Relaxed structures from a DFT study of the gas-phase ligand exchange CuCl + SiH3N(CH3)2 → Cu(N(CH3)2) + SiH3Cl

They can include metastable forms and fragments. Learned potentials proposed many of the starting structures.

The reactants' complex (2 C, 1 Cl, 1 Cu, 9 H, 1 N and 1 Si atoms, singlet), relaxed in ωB97X-D3(BJ):
15
pbc="F F F"
Cu -0.844 -1.473 1.031
Cl -1.728 -3.114 1.973
C -0.894 1.239 0.184
H -1.872 0.995 -0.255
H -1.05 1.547 1.229
H -0.45 2.084 -0.372
N -0.012 0.054 0.134
C 1.309 0.356 0.725
H 1.95 -0.536 0.684
H 1.805 1.181 0.182
H 1.191 0.649 1.779
Si 0.118 -0.626 -1.504
H 0.745 0.401 -2.384
H 0.98 -1.825 -1.43
H -1.249 -0.931 -1.977
